Relaxed structures from a DFT study of an O vacancy in amorphous In2O3

They can include metastable forms and reference structures, such as a clean host or a free molecule. Learned potentials proposed many of the starting structures, and made any amorphous part.

A periodic cell (In72O107), relaxed in HSE06:
179
Lattice="13.5484 0 0 0 13.5484 0 0 0 13.5484" pbc="T T T"
In 0.498 2.612 0.109
O 5.289 4.706 0.083
In 9.623 6.348 0.161
In 3.859 11.319 0.329
In 12.862 6.651 0.649
O 10.963 10.833 0.621
In 11.283 3.672 0.69
O 0.785 11.384 0.778
O 1.129 0.816 0.936
O 9.771 8.274 1.063
O 12.845 8.715 1.098
O 2.8 9.563 1.112
O 3.084 6.337 1.184
In 12.435 12.181 1.228
In 4.325 8.079 1.274
O 5.691 11.114 1.341
In 6.788 5.495 1.366
In 9.105 10.341 1.36
O 4.495 2.275 1.504
O 11.185 5.66 1.516
In 9.333 0.735 1.571
In 3.77 4.394 1.642
In 3.013 0.682 1.748
O 8.235 12.494 1.673
O 6.25 7.455 1.837
O 13.019 3.086 1.962
O 8.652 5.232 2.132
O 0.547 5.992 2.13
O 10.323 2.566 2.154
O 3.129 12.183 2.247
O 11.247 -0.001 2.267
O 7.799 1.992 2.484
In 1.663 10.771 2.701
O 5.534 4.565 2.879
O 2.32 3.833 3.02
In 12.279 9.261 3.024
In 1.788 7.202 3.143
O 8.003 10.117 3.128
O 13.164 11.311 3.074
In 6.695 11.932 3.058
In 5.906 2.022 3.156
In 10.134 6.38 3.249
O 5.443 0.01 3.271
In 11.95 1.722 3.321
O 3.627 8.031 3.345
In 0.329 4.384 3.4
In 8.94 3.462 3.544
In 7.098 8.287 3.48
O 0.78 8.971 3.658
O 2.78 0.883 3.851
O 11.786 7.432 3.897
O 10.848 10.454 3.924
O 8.718 7.408 4.344
In 3.812 12.591 4.277
O 5.38 10.874 4.37
O 10.342 4.76 4.51
In 3.059 2.83 4.635
O 12.851 3.146 4.714
O 2.64 10.77 4.655
In 12.132 12.046 4.746
O 12.801 0.443 4.763
O 10.02 1.993 4.936
O 5.043 2.453 4.948
O 7.402 3.939 4.919
In 5.784 5.333 4.918
O 0.904 6.102 4.852
O 5.881 7.49 4.951
In 4.285 9.114 5.008
In 9.145 10.782 4.964
O 7.769 12.421 4.97
O 3.85 4.865 5.545
In 12.426 6.839 5.741
In 1.092 9.629 5.692
In 9.101 0.392 5.892
In 11.193 3.611 6.002
O 10.392 12.29 5.954
O 13.539 11.298 6.08
O 1.749 2.765 6.196
In 2.496 6.197 6.242
O 7.944 9.642 6.174
In 0.097 1.53 6.263
O 2.64 8.277 6.288
In 6.101 11.434 6.257
O 4.581 13.022 6.327
In 8.346 7.487 6.382
O 13.061 8.554 6.62
In 5.454 1.52 6.706
O 7.498 1.308 6.919
In 7.767 3.731 6.946
O 7.125 5.808 6.947
O 4.938 9.786 6.892
O 10.397 7.347 6.995
O 12.248 5.268 7.069
O 12.248 2.492 7.503
O 9.715 3.921 7.604
O 1.043 0.284 7.809
O 5.94 3.343 7.79
O 1.797 5.228 7.914
O 7.186 11.939 7.918
In 3.131 13.139 7.913
O 3.855 1.55 8.007
In 2.678 3.235 7.965
O 9.722 0.507 8.102
In 11.575 8.954 8.094
In 0.206 11.75 8.088
In 3.574 8.913 8.221
O 2.277 11.156 8.153
In 8.022 10.075 8.274
O 10.09 10.419 8.335
In 11 12.398 8.34
O 4.296 6.87 8.378
O 7.896 7.965 8.425
In 10.562 5.859 8.526
In 13.447 4.53 8.68
In 7.741 0.165 8.837
In 6.297 6.451 8.795
In 10.636 2.393 9.003
O 13.051 10.012 9.251
O 1.109 2.908 9.389
O 11.86 7.365 9.427
O 1.94 8.093 9.44
O 3.583 3.987 9.687
O 11.601 4.322 9.702
In 2.73 6.156 9.67
In 0.397 0.969 9.805
In 5.521 3.068 9.8
O 4.233 9.83 9.938
O 3.616 12.988 9.945
O 6.336 1.15 10.029
O 11.929 1.17 10.116
O 9.182 6.017 10.123
O 9.014 2.6 10.309
O 7.574 9.98 10.332
In 2.701 11.162 10.279
O 0.756 12.435 10.323
O 6.42 4.886 10.372
O 0.459 5.768 10.399
In 0.087 8.01 10.382
In 8.537 7.956 10.543
O 6.431 7.559 10.658
O 10.837 12.189 10.709
O 8.183 12.921 10.728
In 12.655 11.301 10.967
In 2.579 2.995 11.261
In 8.431 4.442 11.35
In 5.697 9.526 11.335
In 9.114 11.127 11.269
In 4.866 0.032 11.44
O 9.973 9.18 11.398
In 12.054 5.26 11.494
O 4.477 2.206 11.594
O 3.494 5.926 11.57
In 8.069 1.238 11.684
O 1.275 1.423 11.705
O 13.008 9.53 11.918
In 11.341 0.591 12.012
In 5.547 6.25 12.057
O 5.293 11.479 12.141
O 2.267 10.967 12.259
O 7.462 3.029 12.569
O 10.238 4.574 12.588
O 11.454 6.983 12.593
O 0.895 7.509 12.705
O 12.764 12.762 12.692
In 1.367 13.028 12.799
O 6.364 0.518 12.921
O 7.705 6.021 12.913
O 5.031 8.204 12.865
O 12.125 2.265 12.964
In 1.973 5.804 12.965
O 9.564 0.652 13.052
O 13.327 4.811 13.112
In 11.234 9.039 13.077
O 8.183 10.671 13.07
O 3.467 13.344 13.241
In 5.629 2.571 13.298
O 2.315 3.723 13.254
In 1.063 9.51 13.354
In 6.853 12.136 13.511

A periodic cell (In72O107), relaxed in r2SCAN:
179
Lattice="13.5484 0 0 0 13.5484 0 0 0 13.5484" pbc="T T T"
In 0.499 2.527 0.135
O 5.249 4.685 0.104
In 9.607 6.365 0.214
In 3.93 11.235 0.302
O 11.045 10.882 0.552
In 12.851 6.661 0.654
O 0.808 11.377 0.732
In 11.3 3.694 0.751
O 1.119 0.707 0.934
O 9.827 8.318 1.054
O 12.87 8.739 1.052
O 2.786 9.491 1.123
O 3.087 6.305 1.214
In 12.493 12.25 1.227
In 4.357 8.044 1.293
In 6.772 5.459 1.367
In 9.217 10.428 1.395
O 5.771 11.152 1.353
O 4.451 2.253 1.55
In 9.319 0.811 1.594
O 11.195 5.679 1.585
In 3.068 0.576 1.655
In 3.708 4.33 1.668
O 8.286 12.55 1.67
O 6.307 7.449 1.798
O 13.054 3.073 1.971
O 0.592 6.047 2.109
O 10.296 2.621 2.211
O 8.64 5.309 2.183
O 3.248 12.083 2.186
O 11.265 0.035 2.296
O 7.708 2.065 2.443
In 1.706 10.751 2.672
O 5.478 4.574 2.917
In 12.33 9.241 3.025
In 6.735 12.066 3.049
O 2.291 3.799 3.117
O 8.041 10.217 3.113
O 13.217 11.315 3.057
In 1.9 7.197 3.16
In 5.852 2.254 3.311
O 5.463 0.158 3.408
In 11.93 1.774 3.386
In 0.308 4.462 3.378
In 10.177 6.408 3.353
O 3.765 8.001 3.366
In 7.198 8.341 3.38
In 8.854 3.483 3.559
O 2.554 0.553 3.738
O 0.831 8.951 3.659
O 11.932 7.371 3.924
O 10.876 10.493 3.851
O 8.893 7.691 4.334
O 5.437 10.919 4.331
In 3.864 12.513 4.257
In 2.622 2.381 4.555
O 12.699 3.347 4.639
O 2.72 10.718 4.633
O 10.011 4.84 4.687
In 12.174 12.073 4.725
O 12.784 0.501 4.818
O 7.152 3.724 4.878
O 1.135 6.069 4.87
O 10.02 2.016 4.955
O 4.622 2.627 4.993
In 5.628 5.384 5.014
O 6.084 7.58 4.969
In 4.395 9.113 5.03
In 9.188 10.752 4.962
O 7.854 12.468 4.967
In 12.83 6.844 5.718
In 1.178 9.641 5.698
In 9.14 0.402 5.924
In 11.165 3.716 6.008
O 0.122 11.383 6.009
O 10.454 12.234 6.033
O 1.528 2.596 6.24
In 2.98 6.071 6.215
O 7.864 9.753 6.17
In 6.189 11.484 6.202
In 8.224 7.559 6.328
O 2.714 8.25 6.268
O 4.656 13.091 6.274
In 13.466 1.232 6.606
In 5.441 1.653 6.611
O 13.08 8.649 6.618
O 7.475 1.363 6.899
In 7.784 3.736 6.894
O 7.106 5.792 6.857
O 5.024 9.82 6.92
O 12.229 5.392 7.049
O 10.238 7.479 7.106
O 12.263 2.682 7.555
O 9.699 3.95 7.622
O 5.915 3.469 7.738
O 1.846 5.126 7.77
O 1.47 0.28 7.884
In 2.579 3.05 7.967
In 11.482 9 8.041
In 0.477 11.836 7.992
O 7.071 11.998 7.982
In 3.417 13.086 7.972
O 12.563 13.388 8.04
O 9.682 0.529 8.112
O 2.433 11.018 8.143
O 4.041 1.583 8.153
In 3.559 8.902 8.182
O 4.253 6.799 8.296
In 7.797 10.071 8.296
In 10.832 12.285 8.35
O 7.725 7.964 8.399
O 9.871 10.415 8.374
In 10.562 5.946 8.517
In 13.42 4.444 8.579
In 7.708 0.216 8.847
In 6.268 6.379 8.777
O 12.528 10.657 8.883
In 10.612 2.429 9.016
O 1.041 2.821 9.393
O 11.928 7.473 9.403
O 1.882 8.068 9.443
In 2.675 6.068 9.604
In 5.431 3.029 9.729
O 3.498 3.945 9.667
O 11.563 4.397 9.673
In 0.304 0.868 9.772
O 4.267 9.711 9.937
O 3.722 12.87 9.989
O 6.347 1.181 10.082
O 9.163 6.034 10.126
O 11.921 1.415 10.271
O 8.973 2.628 10.317
In 2.758 11.061 10.292
O 0.824 12.344 10.327
O 6.371 4.838 10.371
O 0.504 5.62 10.364
O 7.545 9.956 10.381
In 0.117 7.775 10.523
In 8.513 7.965 10.514
O 10.817 12.29 10.627
O 6.405 7.504 10.665
O 8.126 12.912 10.757
In 12.619 11.338 10.935
In 9.127 11.135 11.219
In 2.531 2.947 11.263
O 10.02 9.2 11.317
In 8.389 4.459 11.369
In 5.699 9.461 11.369
In 4.906 0.026 11.472
In 12.016 5.138 11.529
O 3.448 5.889 11.544
O 4.453 2.193 11.618
In 8.054 1.265 11.701
O 1.237 1.362 11.703
O 13.051 9.521 11.769
In 11.305 0.621 12.04
In 5.501 6.193 12.045
O 5.341 11.43 12.151
O 2.341 10.891 12.273
O 7.476 3.046 12.65
O 10.213 4.566 12.642
O 11.473 6.967 12.569
O 12.758 12.767 12.643
O 0.889 7.475 12.652
In 1.388 12.966 12.737
O 7.692 6.012 12.922
O 4.985 8.159 12.873
O 6.371 0.517 12.962
O 12.099 2.262 13.042
In 1.964 5.751 12.985
In 11.245 9.05 13.023
O 9.531 0.64 13.075
O 13.332 4.804 13.136
O 8.287 10.667 13.076
O 3.492 13.296 13.201
In 5.621 2.553 13.339
O 2.311 3.664 13.304
In 1.068 9.489 13.324
In 6.935 12.125 13.479

A periodic cell (In72O107), relaxed in HSE06:
179
Lattice="13.5484 0 0 0 13.5484 0 0 0 13.5484" pbc="T T T"
In 0.505 2.567 0.144
O 5.262 4.699 0.11
In 9.612 6.355 0.211
In 3.913 11.242 0.301
O 11.011 10.842 0.582
In 12.86 6.656 0.665
O 0.776 11.377 0.736
In 11.277 3.686 0.774
O 1.155 0.759 0.908
O 9.787 8.311 0.998
O 12.854 8.725 1.069
O 2.782 9.504 1.098
O 3.07 6.287 1.192
In 12.45 12.208 1.233
In 4.329 8.03 1.284
In 9.154 10.386 1.335
In 6.774 5.482 1.379
O 5.751 11.177 1.358
O 4.461 2.259 1.523
In 3.078 0.578 1.643
In 9.314 0.799 1.59
O 11.19 5.679 1.581
In 3.724 4.343 1.675
O 8.268 12.55 1.662
O 6.279 7.454 1.828
O 13.035 3.07 1.968
O 10.284 2.606 2.217
O 8.636 5.289 2.185
O 0.564 6.051 2.156
O 3.215 12.086 2.172
O 11.266 0.053 2.254
O 7.717 2.042 2.491
In 1.685 10.754 2.663
O 5.481 4.573 2.913
In 12.322 9.225 3.045
O 2.298 3.782 3.11
O 8.069 10.19 3.103
O 13.196 11.31 3.063
In 6.744 12.045 3.056
In 1.87 7.196 3.187
In 5.84 2.212 3.273
O 3.716 8.013 3.345
O 5.463 0.127 3.377
In 11.912 1.759 3.397
In 0.317 4.433 3.377
In 10.174 6.37 3.364
In 7.19 8.333 3.406
In 8.845 3.469 3.579
O 2.596 0.566 3.72
O 0.816 8.955 3.661
O 11.905 7.359 3.945
O 10.932 10.435 3.992
In 3.868 12.501 4.235
O 8.848 7.602 4.345
O 5.439 10.906 4.334
In 2.65 2.378 4.553
O 12.694 3.336 4.629
O 2.71 10.717 4.606
O 10.038 4.802 4.676
O 12.773 0.487 4.825
In 12.196 12.048 4.772
O 7.167 3.788 4.904
O 1.133 6.067 4.888
O 6.027 7.581 4.942
O 10.017 2.003 4.961
O 4.655 2.585 4.963
In 5.629 5.4 4.999
In 4.374 9.106 5.018
In 9.192 10.77 4.973
O 7.849 12.45 4.964
In 12.827 6.832 5.722
In 1.18 9.631 5.688
In 9.133 0.4 5.93
In 11.174 3.706 6.017
O 0.15 11.368 6.032
O 10.445 12.261 6.029
O 1.547 2.56 6.225
In 2.979 6.075 6.215
O 7.893 9.728 6.167
In 6.165 11.466 6.21
O 2.709 8.253 6.272
O 4.647 13.074 6.268
In 8.272 7.555 6.36
In 13.462 1.228 6.605
In 5.455 1.655 6.605
O 13.087 8.634 6.604
O 7.468 1.335 6.889
In 7.787 3.782 6.904
O 7.113 5.83 6.891
O 4.989 9.821 6.903
O 12.244 5.385 7.061
O 10.258 7.469 7.144
O 12.256 2.672 7.553
O 9.703 3.951 7.624
O 5.942 3.448 7.741
O 1.87 5.11 7.769
O 1.458 0.277 7.89
In 2.564 3.039 7.965
In 11.521 9.001 8.041
In 0.483 11.833 8.01
O 7.095 11.981 7.958
In 3.405 13.099 7.957
O 12.564 13.372 8.025
O 9.669 0.527 8.121
O 4.026 1.587 8.098
In 3.553 8.909 8.193
O 2.438 11.04 8.175
O 4.265 6.818 8.316
In 7.855 10.081 8.285
O 9.916 10.418 8.334
O 7.744 7.986 8.414
In 10.832 12.302 8.364
In 13.429 4.453 8.596
In 10.589 5.954 8.553
In 7.691 0.206 8.832
In 6.272 6.42 8.789
O 12.554 10.648 8.894
In 10.61 2.43 9.019
O 1.025 2.814 9.373
O 11.955 7.488 9.41
O 1.88 8.042 9.428
In 2.689 6.064 9.597
In 5.442 3.051 9.726
O 3.49 3.914 9.674
O 11.583 4.404 9.695
In 0.292 0.866 9.765
O 4.239 9.701 9.962
O 3.763 12.878 9.964
O 6.352 1.202 10.06
O 9.178 6.051 10.145
O 11.904 1.38 10.258
O 9 2.654 10.335
In 2.78 11.1 10.306
O 0.808 12.357 10.329
O 6.373 4.861 10.36
O 0.523 5.618 10.363
O 7.546 9.973 10.362
In 0.137 7.768 10.53
In 8.517 7.979 10.514
O 10.815 12.257 10.624
O 6.426 7.52 10.682
O 8.143 12.939 10.737
In 12.621 11.341 10.936
In 9.111 11.149 11.217
In 2.531 2.915 11.255
O 9.988 9.209 11.346
In 8.394 4.471 11.371
In 5.699 9.471 11.363
In 4.905 0.039 11.468
O 3.47 5.916 11.527
O 4.456 2.19 11.607
In 12.026 5.114 11.562
O 1.237 1.347 11.675
In 8.065 1.276 11.682
O 13.038 9.529 11.779
In 5.512 6.21 12.05
In 11.333 0.665 12.065
O 5.322 11.428 12.157
O 2.309 10.923 12.269
O 7.457 3.046 12.611
O 11.488 6.955 12.579
O 0.906 7.495 12.648
O 10.218 4.567 12.658
O 12.736 12.778 12.663
In 1.369 12.985 12.753
O 6.372 0.527 12.936
In 1.979 5.761 12.946
O 7.698 6.002 12.937
O 5.013 8.165 12.885
O 12.127 2.35 12.992
In 11.243 9.032 13.019
O 9.552 0.703 13.071
O 13.375 4.845 13.137
O 8.242 10.711 13.052
O 3.487 13.294 13.196
In 5.614 2.577 13.309
O 2.305 3.671 13.257
In 1.056 9.503 13.318
In 6.893 12.149 13.493

A periodic cell (In72O107), relaxed in r2SCAN:
179
Lattice="13.5484 0 0 0 13.5484 0 0 0 13.5484" pbc="T T T"
O 5.27 4.709 0.095
In 9.637 6.368 0.148
In 0.503 2.564 0.15
In 3.903 11.31 0.344
O 11.04 10.845 0.571
In 12.87 6.647 0.684
In 11.281 3.686 0.775
O 0.798 11.38 0.75
O 1.099 0.744 0.978
O 9.833 8.295 1.042
O 12.882 8.728 1.044
O 2.805 9.543 1.113
O 3.055 6.308 1.205
In 12.474 12.232 1.226
In 6.796 5.473 1.343
In 4.323 8.043 1.286
In 9.191 10.39 1.379
O 5.744 11.151 1.358
O 4.508 2.277 1.549
In 9.318 0.772 1.597
O 11.178 5.68 1.552
In 3.03 0.689 1.748
In 3.743 4.352 1.663
O 8.287 12.503 1.668
O 6.262 7.432 1.842
O 13.05 3.08 1.993
O 10.314 2.58 2.224
O 8.641 5.23 2.166
O 0.544 5.981 2.179
O 3.171 12.173 2.244
O 11.256 0.011 2.296
O 7.739 2.007 2.466
In 1.688 10.758 2.683
O 5.535 4.533 2.921
In 12.292 9.267 2.991
O 2.365 3.774 3.112
O 8.031 10.182 3.12
O 13.191 11.317 3.064
In 6.731 12.023 3.052
In 1.831 7.18 3.171
In 5.885 2.183 3.329
In 10.127 6.386 3.295
O 5.492 0.118 3.395
In 11.968 1.743 3.365
O 3.681 8.004 3.362
In 7.102 8.365 3.438
In 0.392 4.361 3.464
In 8.88 3.438 3.568
O 0.79 8.957 3.641
O 2.792 0.852 3.852
O 11.823 7.426 3.899
O 10.847 10.5 3.859
O 8.768 7.556 4.314
O 5.414 10.888 4.327
In 3.829 12.58 4.28
O 2.686 10.737 4.644
In 3.159 2.736 4.724
O 12.734 3.256 4.696
O 10.063 4.821 4.657
In 12.143 12.077 4.733
O 12.806 0.477 4.797
O 7.156 3.641 4.895
In 5.83 5.406 4.943
O 0.997 6.107 4.912
O 9.995 2.012 4.991
O 5.94 7.549 4.967
In 4.316 9.133 5.021
In 9.17 10.764 4.977
O 7.826 12.447 4.98
O 3.931 4.776 5.548
In 12.589 6.879 5.731
In 1.114 9.642 5.673
In 9.094 0.4 5.941
In 11.176 3.685 6.015
O 0.093 11.384 6.006
O 10.429 12.243 6.042
O 1.664 2.681 6.166
O 7.876 9.691 6.156
In 6.141 11.473 6.206
In 2.633 6.16 6.331
In 8.319 7.533 6.348
O 2.658 8.273 6.272
O 4.651 13.07 6.256
In 5.401 1.792 6.408
In 0.03 1.323 6.497
O 13.049 8.651 6.617
O 7.15 5.784 6.791
O 7.411 1.351 6.908
In 7.815 3.69 6.922
O 4.996 9.794 6.919
O 10.34 7.456 7.048
O 12.207 5.365 7.068
O 12.317 2.672 7.563
O 9.721 3.934 7.628
O 5.936 3.529 7.718
O 1.506 0.343 7.832
O 1.75 5.121 7.885
In 2.603 3.055 7.963
In 0.496 11.889 7.963
O 7.066 11.957 7.971
In 3.454 13.148 7.96
O 12.587 13.433 7.994
O 9.654 0.526 8.115
O 4.131 1.626 8.107
In 11.499 9.034 8.069
O 2.442 11.052 8.144
O 4.208 6.784 8.231
In 3.534 8.918 8.2
In 7.805 10.04 8.283
In 10.857 12.312 8.345
O 7.765 7.92 8.389
O 9.874 10.423 8.375
In 10.592 5.947 8.545
In 13.396 4.405 8.615
In 6.237 6.342 8.715
In 7.661 0.193 8.832
O 12.536 10.702 8.866
In 10.615 2.403 9.007
O 1.073 2.811 9.414
O 11.932 7.487 9.403
O 1.859 8.026 9.42
In 2.683 6.058 9.631
In 0.293 0.879 9.731
In 5.435 3.004 9.684
O 3.51 3.945 9.666
O 11.553 4.373 9.698
O 4.209 9.717 9.97
O 3.722 12.933 9.986
O 6.359 1.179 10.106
O 9.171 6.028 10.121
O 11.916 1.401 10.269
O 8.98 2.617 10.31
O 6.377 4.829 10.343
In 2.748 11.133 10.29
O 0.817 12.372 10.271
O 0.468 5.6 10.435
O 7.522 9.934 10.369
In 8.466 7.937 10.531
O 6.346 7.5 10.601
In 0.112 7.755 10.552
O 10.819 12.281 10.631
O 8.121 12.893 10.742
In 12.64 11.36 10.924
In 9.122 11.116 11.199
In 2.536 2.919 11.258
In 8.397 4.441 11.344
O 9.991 9.166 11.325
In 5.67 9.469 11.373
In 4.901 0.04 11.5
O 4.465 2.2 11.614
In 12.056 5.088 11.558
O 3.454 5.899 11.551
In 8.062 1.25 11.691
O 1.217 1.357 11.712
O 13.054 9.533 11.759
In 5.51 6.19 12.02
In 11.319 0.634 12.052
O 5.311 11.445 12.161
O 2.312 10.966 12.274
O 7.497 3.045 12.65
O 10.224 4.553 12.632
O 11.522 6.955 12.558
O 0.915 7.494 12.663
O 12.764 12.77 12.651
In 1.39 13.012 12.788
O 7.71 6.043 12.883
O 5.016 8.146 12.88
O 6.391 0.514 12.969
O 12.107 2.303 13.026
In 1.958 5.736 12.971
In 11.258 9.038 13.006
O 9.541 0.636 13.075
O 8.267 10.649 13.06
O 13.377 4.802 13.173
In 5.639 2.562 13.33
O 2.338 3.653 13.296
In 1.077 9.513 13.314
O 3.49 13.355 13.259
In 6.924 12.113 13.48

A periodic cell (In72O107), relaxed in HSE06:
179
Lattice="13.5484 0 0 0 13.5484 0 0 0 13.5484" pbc="T T T"
O 5.284 4.72 0.105
In 9.643 6.362 0.142
In 0.51 2.599 0.16
In 3.889 11.315 0.344
O 11.009 10.811 0.601
In 12.871 6.646 0.693
In 11.266 3.683 0.787
O 0.769 11.38 0.755
O 1.14 0.793 0.952
O 9.792 8.294 0.983
O 12.864 8.717 1.062
O 2.8 9.555 1.092
O 3.055 6.29 1.186
In 12.435 12.196 1.231
In 4.303 8.034 1.279
In 9.134 10.355 1.323
In 6.8 5.495 1.359
O 5.726 11.176 1.364
O 4.521 2.284 1.532
O 11.168 5.681 1.55
In 9.312 0.765 1.589
In 3.046 0.69 1.737
In 3.769 4.367 1.684
O 8.271 12.506 1.662
O 6.243 7.441 1.86
O 13.035 3.076 1.988
O 10.304 2.574 2.22
O 8.633 5.215 2.181
O 0.528 5.992 2.206
O 3.144 12.176 2.237
O 11.26 0.034 2.252
O 7.746 1.984 2.51
In 1.667 10.765 2.678
O 5.543 4.536 2.926
In 12.283 9.254 3.012
O 2.372 3.779 3.111
O 8.056 10.154 3.107
O 13.173 11.317 3.069
In 6.74 12.003 3.062
In 1.803 7.187 3.194
In 5.875 2.147 3.313
In 10.123 6.348 3.312
O 3.638 8.018 3.341
O 5.495 0.09 3.379
In 11.949 1.736 3.376
In 0.394 4.346 3.446
In 7.108 8.35 3.457
In 8.876 3.424 3.584
O 0.774 8.963 3.647
O 2.827 0.855 3.83
O 11.8 7.41 3.917
O 10.903 10.45 3.989
O 8.734 7.481 4.33
O 5.422 10.87 4.33
In 3.832 12.571 4.263
O 2.68 10.73 4.619
In 3.155 2.73 4.72
O 12.728 3.261 4.675
O 10.082 4.787 4.655
O 12.797 0.472 4.805
In 12.168 12.058 4.779
O 7.179 3.688 4.917
In 5.824 5.407 4.949
O 0.99 6.11 4.921
O 5.895 7.538 4.93
O 10.002 1.997 4.989
In 4.302 9.124 5.008
In 9.177 10.777 4.987
O 7.827 12.426 4.977
O 3.926 4.795 5.55
In 12.587 6.871 5.736
In 1.12 9.633 5.669
In 9.093 0.399 5.942
In 11.188 3.675 6.021
O 0.124 11.373 6.027
O 10.425 12.268 6.037
O 1.675 2.649 6.164
O 7.909 9.666 6.154
In 6.116 11.459 6.211
O 4.629 13.04 6.247
In 2.614 6.154 6.328
O 2.653 8.262 6.277
In 5.419 1.804 6.398
In 8.353 7.527 6.373
In 0.026 1.309 6.505
O 13.051 8.641 6.602
O 7.144 5.813 6.822
O 7.408 1.326 6.89
In 7.822 3.728 6.927
O 4.964 9.787 6.901
O 12.217 5.362 7.078
O 10.35 7.444 7.083
O 12.317 2.666 7.56
O 9.727 3.926 7.626
O 5.962 3.497 7.715
O 1.496 0.334 7.838
O 1.766 5.11 7.888
O 7.08 11.943 7.948
In 3.442 13.158 7.947
In 2.593 3.043 7.962
In 0.5 11.879 7.984
O 12.588 13.415 7.989
O 9.644 0.525 8.12
O 4.119 1.627 8.056
In 11.529 9.036 8.066
In 3.532 8.921 8.21
O 2.444 11.061 8.172
O 4.229 6.804 8.27
In 7.854 10.053 8.27
O 9.91 10.425 8.335
O 7.776 7.941 8.401
In 10.855 12.325 8.357
In 13.404 4.406 8.626
In 10.62 5.955 8.577
In 6.248 6.384 8.736
In 7.646 0.188 8.81
O 12.552 10.692 8.873
In 10.613 2.404 9.011
O 1.063 2.801 9.397
O 11.953 7.505 9.409
O 1.858 8.001 9.412
In 2.701 6.053 9.627
In 0.284 0.872 9.727
In 5.444 3.022 9.678
O 3.503 3.916 9.67
O 11.571 4.378 9.712
O 4.187 9.707 9.992
O 3.762 12.928 9.963
O 6.363 1.198 10.08
O 9.182 6.045 10.132
O 11.901 1.371 10.259
O 9.004 2.641 10.325
O 6.378 4.849 10.33
O 7.524 9.951 10.349
In 2.765 11.158 10.301
O 0.802 12.373 10.262
O 0.469 5.599 10.437
In 8.477 7.956 10.524
O 6.378 7.514 10.629
In 0.129 7.748 10.557
O 10.816 12.248 10.624
O 8.138 12.92 10.715
In 12.639 11.361 10.923
In 2.533 2.888 11.249
In 9.104 11.134 11.195
In 8.402 4.451 11.345
O 9.963 9.182 11.35
In 5.672 9.477 11.367
In 4.898 0.048 11.495
O 3.472 5.919 11.539
O 4.464 2.193 11.607
In 12.07 5.075 11.58
O 1.224 1.33 11.679
In 8.069 1.26 11.669
O 13.042 9.541 11.769
In 5.518 6.206 12.03
In 11.346 0.675 12.075
O 5.295 11.441 12.168
O 2.282 10.994 12.269
O 7.475 3.043 12.608
O 10.233 4.558 12.64
O 11.53 6.949 12.567
O 0.931 7.512 12.659
O 12.745 12.779 12.667
In 1.376 13.026 12.806
O 6.391 0.522 12.942
In 1.973 5.748 12.948
O 7.718 6.024 12.904
O 5.034 8.153 12.888
O 12.136 2.375 12.986
In 11.255 9.027 13.003
O 8.229 10.698 13.037
O 9.558 0.694 13.068
O 2.321 3.66 13.243
O 13.404 4.841 13.18
In 5.631 2.581 13.304
In 1.066 9.525 13.31
O 3.489 13.347 13.257
In 6.886 12.138 13.496
